Relaxed structures from a DFT study of Zr(NEtMe)4 adsorbed on bare α-quartz SiO2(0001), closed by siloxane bridges

They can include metastable forms and reference structures, such as a clean host or a free molecule. Learned potentials proposed many of the starting structures, and made any amorphous part.

A slab (C12H46N4O77Si35Zr), relaxed in r2SCAN+rVV10 with the first 56 atoms held:
175
Lattice="12.8783 0 0 -6.4392 11.153 0 0 0 32" pbc="T T F"
O 4.898 0.035 5
H 0.004 0.703 5.009
O 0.299 1.628 5
H 8.283 2.296 5.009
O 8.578 3.221 5
H 3.683 3.89 5.009
O 3.978 4.815 5
H -0.916 5.483 5.009
O -0.621 6.408 5
H 7.363 7.076 5.009
O 7.658 8.001 5
H 2.764 8.669 5.009
O 3.058 9.595 5
H -1.836 10.263 5.009
H 6.634 0.006 5.192
H 2.035 1.599 5.192
H 10.314 3.192 5.192
H 5.714 4.786 5.192
H 1.115 6.379 5.192
H -3.485 7.972 5.192
H 4.794 9.565 5.192
O 7.541 0.274 5.441
O 2.942 1.867 5.441
O -1.658 3.46 5.441
O 6.621 5.053 5.441
O 2.022 6.647 5.441
O -2.578 8.24 5.441
O 5.701 9.833 5.441
Si 4.106 0.968 6.098
Si -0.493 2.562 6.098
Si 7.786 4.155 6.098
Si 3.187 5.748 6.098
Si -1.413 7.341 6.098
Si 6.866 8.935 6.098
Si 2.267 10.528 6.098
O 9.677 0.513 6.697
O 5.077 2.107 6.697
O 0.478 3.7 6.697
O 8.757 5.293 6.697
O 4.157 6.887 6.697
O -0.442 8.48 6.697
O -5.042 10.073 6.697
O -0.869 1.538 7.291
O 7.41 3.131 7.291
O 2.81 4.724 7.291
O -1.789 6.317 7.291
O 6.49 7.911 7.291
O 1.891 9.504 7.291
O -2.709 11.097 7.291
Si 10.744 0.739 7.89
Si 6.144 2.333 7.89
Si 1.545 3.926 7.89
Si -3.054 5.519 7.89
Si 5.224 7.113 7.89
Si 0.625 8.706 7.89
Si -3.974 10.299 7.89
O 6.541 0.879 8.455
O 1.944 2.474 8.461
O 10.233 4.069 8.458
O 5.622 5.66 8.457
O 1.027 7.255 8.458
O -3.572 8.846 8.455
O 4.705 10.441 8.459
O 10.149 1.575 9.131
O 5.557 3.168 9.135
O 0.953 4.762 9.133
O -3.644 6.353 9.134
O 4.635 7.948 9.134
O 0.026 9.538 9.13
O -4.561 11.135 9.135
Si 1.866 1.482 9.722
Si 10.143 3.075 9.718
Si 5.544 4.669 9.72
Si 0.942 6.262 9.719
Si -3.654 7.854 9.716
Si 4.624 9.448 9.72
Si 0.017 11.038 9.715
O 7.704 0.228 10.681
O 0.554 1.584 10.674
O 3.109 1.838 10.693
O 8.828 3.197 10.661
O -1.494 3.413 10.696
O 4.233 4.771 10.672
O 6.786 5.028 10.69
O -0.37 6.372 10.669
O 2.187 6.614 10.69
O 7.911 7.963 10.664
O -2.409 8.207 10.686
O 3.313 9.552 10.672
O 5.87 9.802 10.69
O -1.293 11.147 10.667
Si 7.836 0.316 12.294
Si 0.512 1.43 12.299
Si 3.238 1.912 12.308
Si 8.788 3.03 12.285
Si -1.367 3.497 12.312
Si 4.194 4.62 12.298
Si 6.917 5.099 12.305
Si -0.413 6.211 12.294
Si 2.314 6.69 12.305
Si 7.872 7.806 12.288
Si -2.281 8.286 12.301
Si 3.271 9.398 12.297
Si 5.998 9.874 12.305
Si -1.327 10.994 12.293
O 8.875 1.473 12.672
O 4.267 3.069 12.716
O -0.336 4.659 12.694
O 7.955 6.254 12.699
O 3.343 7.847 12.712
O -1.249 9.442 12.705
O -5.849 11.03 12.711
O 3.767 0.496 12.859
O 6.384 0.601 12.928
O -0.833 2.083 12.867
O 1.784 2.187 12.94
O 7.44 3.679 12.851
O 10.057 3.78 12.938
O 2.847 5.276 12.855
O 5.465 5.38 12.939
O -1.758 6.87 12.859
O 0.859 6.967 12.936
O 6.526 8.457 12.855
O -3.737 8.572 12.925
O 1.927 10.059 12.86
O 4.545 10.152 12.936
H 10.153 0.568 14.775
H 1.203 4.851 14.783
H 0.741 3.213 15.174
H -2.934 5.511 15.16
H 8.221 5.181 15.274
H -4.147 7.631 15.348
H -0.238 0.8 15.425
H 8.49 2.39 15.388
H 7.786 0.765 15.484
C 0.977 4.183 15.624
H 0.008 6.691 15.749
C 9.921 0.82 15.82
C 9.09 5.551 15.847
C 8.536 1.432 15.913
H 3.068 3.672 15.881
C -4.043 7.006 16.237
N -0.195 4.665 16.333
C 12.241 1.058 16.419
N 10.941 1.695 16.352
H 3.494 11.017 16.372
C 2.231 4.036 16.484
C -0.124 6.078 16.654
H 7.921 7.111 16.824
H -3.214 7.397 16.83
H 0.102 1.721 16.896
H 2.532 4.99 16.923
H 12.216 0.137 17.019
H 8.263 1.618 16.954
N 9.349 4.661 16.965
Zr -1.779 3.583 17.13
H -1.053 6.408 17.13
H 2.063 3.329 17.3
H 7.316 4.221 17.342
H 0.696 6.33 17.343
C 8.229 4.535 17.874
H 7.995 5.47 18.4
H 8.446 3.783 18.636
N -1.482 3.269 19.145
H 11.036 1.219 19.305
H -1.359 5.341 19.31
H 0.985 4.489 19.429
C 11.381 2.05 19.923
C -1.12 4.45 19.91
H -0.509 1.778 20.32
C 0.35 4.521 20.317
H 10.7 2.133 20.784
H -1.756 4.522 20.808
H 0.559 5.447 20.858
H 0.627 3.688 20.965

A slab (C12H46N4O77Si35Zr), relaxed in r2SCAN+rVV10 with the first 56 atoms held:
175
Lattice="12.8783 0 0 -6.4392 11.153 0 0 0 32" pbc="T T F"
O 4.898 0.035 5
H 0.004 0.703 5.009
O 0.299 1.628 5
H 8.283 2.296 5.009
O 8.578 3.221 5
H 3.683 3.89 5.009
O 3.978 4.815 5
H -0.916 5.483 5.009
O -0.621 6.408 5
H 7.363 7.076 5.009
O 7.658 8.001 5
H 2.764 8.669 5.009
O 3.058 9.595 5
H -1.836 10.263 5.009
H 6.634 0.006 5.192
H 2.035 1.599 5.192
H 10.314 3.192 5.192
H 5.714 4.786 5.192
H 1.115 6.379 5.192
H -3.485 7.972 5.192
H 4.794 9.565 5.192
O 7.541 0.274 5.441
O 2.942 1.867 5.441
O -1.658 3.46 5.441
O 6.621 5.053 5.441
O 2.022 6.647 5.441
O -2.578 8.24 5.441
O 5.701 9.833 5.441
Si 4.106 0.968 6.098
Si -0.493 2.562 6.098
Si 7.786 4.155 6.098
Si 3.187 5.748 6.098
Si -1.413 7.341 6.098
Si 6.866 8.935 6.098
Si 2.267 10.528 6.098
O 9.677 0.513 6.697
O 5.077 2.107 6.697
O 0.478 3.7 6.697
O 8.757 5.293 6.697
O 4.157 6.887 6.697
O -0.442 8.48 6.697
O -5.042 10.073 6.697
O -0.869 1.538 7.291
O 7.41 3.131 7.291
O 2.81 4.724 7.291
O -1.789 6.317 7.291
O 6.49 7.911 7.291
O 1.891 9.504 7.291
O -2.709 11.097 7.291
Si 10.744 0.739 7.89
Si 6.144 2.333 7.89
Si 1.545 3.926 7.89
Si -3.054 5.519 7.89
Si 5.224 7.113 7.89
Si 0.625 8.706 7.89
Si -3.974 10.299 7.89
O 6.544 0.883 8.464
O 1.942 2.47 8.451
O 10.223 4.067 8.459
O 5.631 5.661 8.451
O 1.019 7.252 8.459
O -3.576 8.844 8.451
O 4.703 10.439 8.457
O 10.156 1.574 9.135
O 5.552 3.169 9.132
O 0.958 4.76 9.136
O -3.641 6.354 9.135
O 4.636 7.947 9.136
O 0.037 9.543 9.134
O -4.573 11.129 9.131
Si 1.857 1.477 9.71
Si 10.142 3.075 9.722
Si 5.543 4.67 9.713
Si 0.938 6.26 9.723
Si -3.657 7.856 9.715
Si 4.622 9.448 9.72
Si 0.025 11.041 9.724
O 7.706 0.239 10.697
O 0.548 1.586 10.663
O 3.11 1.821 10.672
O 8.825 3.175 10.668
O -1.496 3.432 10.695
O 4.227 4.786 10.654
O 6.784 5.019 10.689
O -0.37 6.359 10.678
O 2.181 6.624 10.69
O 7.907 7.958 10.664
O -2.416 8.226 10.683
O 3.311 9.553 10.672
O 5.865 9.807 10.69
O -1.285 11.142 10.677
Si 7.833 0.314 12.313
Si 0.51 1.436 12.288
Si 3.239 1.907 12.284
Si 8.783 3.025 12.292
Si -1.367 3.503 12.313
Si 4.183 4.619 12.277
Si 6.907 5.097 12.303
Si -0.417 6.207 12.306
Si 2.307 6.688 12.306
Si 7.863 7.807 12.288
Si -2.291 8.286 12.299
Si 3.269 9.396 12.296
Si 5.993 9.882 12.304
Si -1.33 10.988 12.301
O 8.86 1.475 12.714
O 4.276 3.063 12.672
O -0.332 4.655 12.717
O 7.936 6.256 12.706
O 3.343 7.843 12.707
O -1.259 9.437 12.719
O -5.851 11.037 12.707
O -0.841 2.081 12.85
O 2.832 5.263 12.838
O -1.775 6.862 12.833
O 3.761 0.497 12.855
O 6.379 0.59 12.947
O 1.786 2.2 12.913
O 7.439 3.683 12.858
O 10.053 3.782 12.932
O 5.451 5.377 12.93
O 0.855 6.972 12.941
O 6.518 8.463 12.853
O -3.746 8.566 12.929
O 1.924 10.051 12.864
O 4.539 10.156 12.939
H -3.253 5.985 14.765
H 3.284 3.404 15.146
H 3.61 6.422 15.158
H 0.215 8.254 15.246
H 0.104 1.331 15.292
H 10.084 2.34 15.293
H -2.251 8.045 15.294
H 2.203 7.448 15.429
H 1.429 2.458 15.539
H 10.183 4.507 15.539
H 4.6 4.47 15.645
C -2.794 5.583 15.677
H 10.878 0.841 15.763
N -1.502 6.194 15.931
C 2.837 6.69 15.888
C 0.546 2.03 16.015
C 3.821 3.798 16.01
C -1.654 7.624 16.12
C 10.392 1.738 16.15
C -0.323 8.348 16.192
N 2.049 5.554 16.305
N -0.379 3.072 16.405
H -0.469 9.411 16.393
H 4.312 2.968 16.522
H 9.375 5.761 16.503
H 9.497 1.423 16.692
Zr 0.081 5.079 16.687
H 3.352 7.156 16.743
H 0.877 1.428 16.878
C 2.856 4.523 16.945
H -2.238 7.827 17.036
H 0.303 7.951 17
C 11.319 2.536 17.067
H 2.182 3.774 17.4
H 10.748 3.366 17.502
H 3.424 4.95 17.788
H 11.619 1.9 17.918
H -2.212 5.462 18.568
N -0.117 5.47 18.708
H 1.868 5.947 19.099
C -1.426 5.486 19.33
C 0.957 5.705 19.655
H -1.576 6.403 19.92
H 1.505 3.64 20.009
H -1.601 4.633 20.002
H 0.723 6.596 20.264
C 1.241 4.528 20.588
H 0.372 4.284 21.2
H 2.069 4.758 21.264

A slab (C12H46N4O77Si35Zr), relaxed in r2SCAN+rVV10 with the first 56 atoms held:
175
Lattice="12.8783 0 0 -6.4392 11.153 0 0 0 32" pbc="T T F"
O 4.898 0.035 5
H 0.004 0.703 5.009
O 0.299 1.628 5
H 8.283 2.296 5.009
O 8.578 3.221 5
H 3.683 3.89 5.009
O 3.978 4.815 5
H -0.916 5.483 5.009
O -0.621 6.408 5
H 7.363 7.076 5.009
O 7.658 8.001 5
H 2.764 8.669 5.009
O 3.058 9.595 5
H -1.836 10.263 5.009
H 6.634 0.006 5.192
H 2.035 1.599 5.192
H 10.314 3.192 5.192
H 5.714 4.786 5.192
H 1.115 6.379 5.192
H -3.485 7.972 5.192
H 4.794 9.565 5.192
O 7.541 0.274 5.441
O 2.942 1.867 5.441
O -1.658 3.46 5.441
O 6.621 5.053 5.441
O 2.022 6.647 5.441
O -2.578 8.24 5.441
O 5.701 9.833 5.441
Si 4.106 0.968 6.098
Si -0.493 2.562 6.098
Si 7.786 4.155 6.098
Si 3.187 5.748 6.098
Si -1.413 7.341 6.098
Si 6.866 8.935 6.098
Si 2.267 10.528 6.098
O 9.677 0.513 6.697
O 5.077 2.107 6.697
O 0.478 3.7 6.697
O 8.757 5.293 6.697
O 4.157 6.887 6.697
O -0.442 8.48 6.697
O -5.042 10.073 6.697
O -0.869 1.538 7.291
O 7.41 3.131 7.291
O 2.81 4.724 7.291
O -1.789 6.317 7.291
O 6.49 7.911 7.291
O 1.891 9.504 7.291
O -2.709 11.097 7.291
Si 10.744 0.739 7.89
Si 6.144 2.333 7.89
Si 1.545 3.926 7.89
Si -3.054 5.519 7.89
Si 5.224 7.113 7.89
Si 0.625 8.706 7.89
Si -3.974 10.299 7.89
O 6.547 0.883 8.46
O 1.948 2.473 8.455
O 10.226 4.068 8.46
O 5.62 5.659 8.454
O 1.016 7.252 8.459
O -3.568 8.847 8.451
O 4.704 10.44 8.457
O 10.159 1.576 9.136
O 5.546 3.166 9.131
O 0.953 4.759 9.133
O -3.646 6.355 9.133
O 4.637 7.948 9.136
O 0.036 9.543 9.134
O -4.561 11.133 9.136
Si 1.866 1.481 9.717
Si 10.146 3.076 9.723
Si 5.536 4.666 9.714
Si 0.936 6.258 9.721
Si -3.654 7.857 9.713
Si 4.622 9.449 9.72
Si 0.024 11.042 9.72
O 7.705 0.241 10.693
O 0.552 1.586 10.665
O 3.107 1.838 10.69
O 8.831 3.18 10.67
O -1.493 3.435 10.697
O 4.226 4.773 10.666
O 6.783 5.016 10.681
O -0.372 6.354 10.676
O 2.189 6.616 10.68
O 7.908 7.975 10.656
O -2.411 8.209 10.686
O 3.31 9.557 10.671
O 5.863 9.809 10.692
O -1.288 11.15 10.671
Si 7.832 0.319 12.308
Si 0.509 1.434 12.288
Si 3.233 1.915 12.305
Si 8.787 3.029 12.295
Si -1.364 3.509 12.313
Si 4.186 4.624 12.292
Si 6.911 5.1 12.294
Si -0.412 6.211 12.307
Si 2.313 6.696 12.294
Si 7.867 7.814 12.28
Si -2.286 8.285 12.301
Si 3.269 9.402 12.297
Si 5.992 9.881 12.307
Si -1.331 10.995 12.296
O 8.864 1.477 12.708
O 4.262 3.074 12.711
O -0.328 4.66 12.719
O 7.947 6.259 12.677
O 3.347 7.849 12.704
O -1.256 9.442 12.707
O -5.853 11.037 12.71
O -0.841 2.085 12.847
O 2.838 5.28 12.85
O 3.762 0.5 12.858
O 6.379 0.598 12.94
O 1.777 2.194 12.932
O 7.441 3.688 12.854
O 10.057 3.79 12.938
O 5.459 5.383 12.928
O -1.766 6.867 12.854
O 0.858 6.993 12.912
O 6.521 8.463 12.852
O -3.742 8.57 12.925
O 1.923 10.058 12.862
O 4.539 10.16 12.941
H -3.258 5.709 14.813
H 10.651 1.528 14.951
H -0.096 8.159 15.084
H 0.267 2.224 15.315
H 8.827 3.235 15.345
H 1.735 6.743 15.268
H 7.968 5.604 15.431
H -4.07 7.168 15.361
H 1.451 5.033 15.505
C 8.941 6.099 15.585
H 8.328 1.599 15.793
C 10.456 1.945 15.951
C 9.015 2.412 16.038
C 1.28 6.018 15.957
N -0.152 6.27 16.048
C -0.453 7.693 16.015
H -1.534 7.859 16.074
N -1.486 3.007 16.25
C -0.114 2.541 16.296
H 10.613 1.112 16.657
H 0.559 3.335 16.654
H 0.004 8.252 16.847
Zr -1.561 4.965 16.893
N 9.467 5.848 16.907
H 0.005 1.695 16.99
H 8.778 2.771 17.043
H 3.088 5.943 17.164
H 8.068 8.258 17.234
C 2.014 6.095 17.297
H 7.592 5.858 17.843
H 1.869 7.069 17.768
H 1.64 5.334 17.987
C 8.601 6.28 17.986
C -4.385 7.797 18.128
H -3.399 8.235 18.301
H -0.9 6.912 18.843
N -1.106 4.822 18.887
H 8.989 5.86 18.919
H 7.85 8.06 18.971
H -0.957 2.769 19.11
C -0.847 6.082 19.557
C -0.949 3.662 19.742
H 0.159 6.107 20.005
H 0.037 3.692 20.238
H 9.858 3.465 20.333
H -1.573 6.3 20.352
C 10.842 3.523 20.805
H 10.995 2.619 21.397
H -2.039 4.371 21.492

A slab (C12H46N4O77Si35Zr), relaxed in r2SCAN+rVV10 with the first 56 atoms held:
175
Lattice="12.8783 0 0 -6.4392 11.153 0 0 0 32" pbc="T T F"
O 4.898 0.035 5
H 0.004 0.703 5.009
O 0.299 1.628 5
H 8.283 2.296 5.009
O 8.578 3.221 5
H 3.683 3.89 5.009
O 3.978 4.815 5
H -0.916 5.483 5.009
O -0.621 6.408 5
H 7.363 7.076 5.009
O 7.658 8.001 5
H 2.764 8.669 5.009
O 3.058 9.595 5
H -1.836 10.263 5.009
H 6.634 0.006 5.192
H 2.035 1.599 5.192
H 10.314 3.192 5.192
H 5.714 4.786 5.192
H 1.115 6.379 5.192
H -3.485 7.972 5.192
H 4.794 9.565 5.192
O 7.541 0.274 5.441
O 2.942 1.867 5.441
O -1.658 3.46 5.441
O 6.621 5.053 5.441
O 2.022 6.647 5.441
O -2.578 8.24 5.441
O 5.701 9.833 5.441
Si 4.106 0.968 6.098
Si -0.493 2.562 6.098
Si 7.786 4.155 6.098
Si 3.187 5.748 6.098
Si -1.413 7.341 6.098
Si 6.866 8.935 6.098
Si 2.267 10.528 6.098
O 9.677 0.513 6.697
O 5.077 2.107 6.697
O 0.478 3.7 6.697
O 8.757 5.293 6.697
O 4.157 6.887 6.697
O -0.442 8.48 6.697
O -5.042 10.073 6.697
O -0.869 1.538 7.291
O 7.41 3.131 7.291
O 2.81 4.724 7.291
O -1.789 6.317 7.291
O 6.49 7.911 7.291
O 1.891 9.504 7.291
O -2.709 11.097 7.291
Si 10.744 0.739 7.89
Si 6.144 2.333 7.89
Si 1.545 3.926 7.89
Si -3.054 5.519 7.89
Si 5.224 7.113 7.89
Si 0.625 8.706 7.89
Si -3.974 10.299 7.89
O 6.553 0.882 8.453
O 1.944 2.474 8.458
O 10.229 4.068 8.456
O 5.622 5.66 8.459
O 1.025 7.254 8.459
O -3.58 8.844 8.454
O 4.703 10.44 8.457
O 10.155 1.575 9.134
O 5.556 3.168 9.136
O 0.953 4.761 9.133
O -3.655 6.349 9.13
O 4.633 7.948 9.134
O 0.034 9.542 9.133
O -4.56 11.134 9.136
Si 1.863 1.482 9.72
Si 10.144 3.076 9.717
Si 5.543 4.668 9.721
Si 0.943 6.26 9.719
Si -3.666 7.849 9.713
Si 4.619 9.448 9.72
Si 0.026 11.044 9.715
O 5.145 0.009 10.653
O 7.703 0.239 10.694
O 0.551 1.585 10.671
O 3.104 1.843 10.693
O 8.83 3.185 10.665
O -1.491 3.43 10.688
O 4.231 4.769 10.673
O 6.784 5.027 10.693
O -0.368 6.366 10.671
O 2.186 6.611 10.69
O 7.904 7.957 10.667
O -2.418 8.195 10.678
O 3.308 9.553 10.67
O 5.867 9.803 10.686
Si 7.832 0.316 12.311
Si 0.508 1.435 12.295
Si 3.231 1.911 12.308
Si 8.788 3.026 12.289
Si -1.366 3.508 12.303
Si 4.188 4.616 12.298
Si 6.911 5.099 12.308
Si -0.408 6.215 12.295
Si 2.316 6.689 12.305
Si 7.866 7.808 12.292
Si -2.287 8.281 12.291
Si 3.265 9.397 12.297
Si 5.99 9.881 12.3
Si -1.334 10.996 12.275
O 8.869 1.473 12.696
O 4.265 3.065 12.716
O -0.335 4.664 12.711
O 7.941 6.258 12.713
O 3.355 7.843 12.696
O -1.249 9.44 12.668
O -5.858 11.037 12.712
O 3.758 0.489 12.849
O 6.373 0.596 12.928
O -0.839 2.092 12.855
O 1.778 2.19 12.94
O 7.441 3.681 12.852
O 10.057 3.788 12.93
O 2.839 5.27 12.854
O 5.458 5.376 12.941
O -1.756 6.871 12.856
O 0.862 6.974 12.937
O 6.521 8.467 12.854
O -3.737 8.567 12.927
O 1.914 10.046 12.853
O 4.535 10.169 12.923
H 0.355 9.469 14.887
H 10.646 0.639 14.977
H 4.897 8.116 14.961
H 6.691 2.08 15.161
H 9.033 2.52 15.169
H 3.105 6.726 15.194
H -0.63 8.073 15.309
H -1.316 9.712 15.403
C -0.411 9.114 15.597
H 4.91 9.75 15.602
C 10.571 1.211 15.904
H 11.36 1.966 15.902
C 4.657 8.717 15.852
C 9.199 1.847 16.025
H 6.041 0.751 16.132
N 8.148 0.854 16.1
C 6.842 1.492 16.078
C 2.778 7.242 16.11
N 3.23 8.627 16.122
H 1.688 7.187 16.156
H 6.604 8.326 16.716
H 10.77 0.544 16.752
H 6.713 2.184 16.928
H 9.168 2.499 16.917
Zr 1.907 10.068 16.861
H 3.168 6.655 16.955
C 5.552 8.263 17.005
N 0.041 9.228 16.966
H 5.35 7.229 17.291
H -1.227 7.717 17.657
H -1.873 9.344 17.806
C -0.946 8.754 17.908
H 5.399 8.895 17.882
H 8.076 1.132 18.846
N 2.515 10.399 18.794
H 10.553 1.504 18.977
H 3.186 8.44 19.113
C -0.461 8.812 19.343
C 8.702 0.5 19.487
H 0.423 8.186 19.479
C 3.121 9.393 19.642
H -0.194 9.832 19.623
C 9.961 1.278 19.866
H -1.239 8.457 20.021
H 4.139 9.656 19.96
H 9.695 2.221 20.349
H 8.115 0.305 20.401
H 10.589 0.717 20.559
H 2.525 9.232 20.554

The free adsorbate (C12H32N4Zr), relaxed in r2SCAN+rVV10:
49
C12H32N4Zr
Zr -0.206 -0.247 0.049
C -2.496 -2.197 -1.943
C -1.189 -2.905 -1.64
N -0.283 -2.075 -0.881
C 0.989 -2.725 -0.629
H -2.985 -1.872 -1.022
H -2.324 -1.312 -2.558
H -3.176 -2.858 -2.482
H -0.711 -3.214 -2.584
H -1.391 -3.838 -1.088
H 1.647 -2.082 -0.023
H 0.871 -3.665 -0.07
H 1.536 -2.951 -1.556
C 2.003 0.671 3.156
C 0.513 0.605 2.83
N 0.113 -0.559 2.057
C 0.144 -1.796 2.805
H 2.586 0.652 2.233
H 2.314 -0.173 3.774
H 2.242 1.587 3.7
H -0.074 0.651 3.762
H 0.238 1.509 2.267
H 1.153 -2.073 3.141
H -0.233 -2.616 2.189
H -0.492 -1.735 3.701
C 3.712 0.314 -1.207
C 2.288 0.464 -1.742
N 1.321 0.912 -0.757
C 1.516 2.29 -0.355
H 3.733 -0.393 -0.374
H 4.109 1.265 -0.851
H 4.382 -0.053 -1.988
H 2.3 1.162 -2.596
H 1.957 -0.5 -2.142
H 0.684 2.626 0.271
H 1.553 2.961 -1.228
H 2.438 2.452 0.221
C -2.278 2.933 -1.412
C -2.261 1.406 -1.378
N -1.956 0.828 -0.079
C -2.965 1.083 0.926
H -2.469 3.29 -2.426
H -1.318 3.333 -1.081
H -3.059 3.338 -0.767
H -1.509 1.053 -2.099
H -3.23 1.024 -1.74
H -3.958 0.745 0.591
H -3.056 2.146 1.185
H -2.719 0.543 1.842
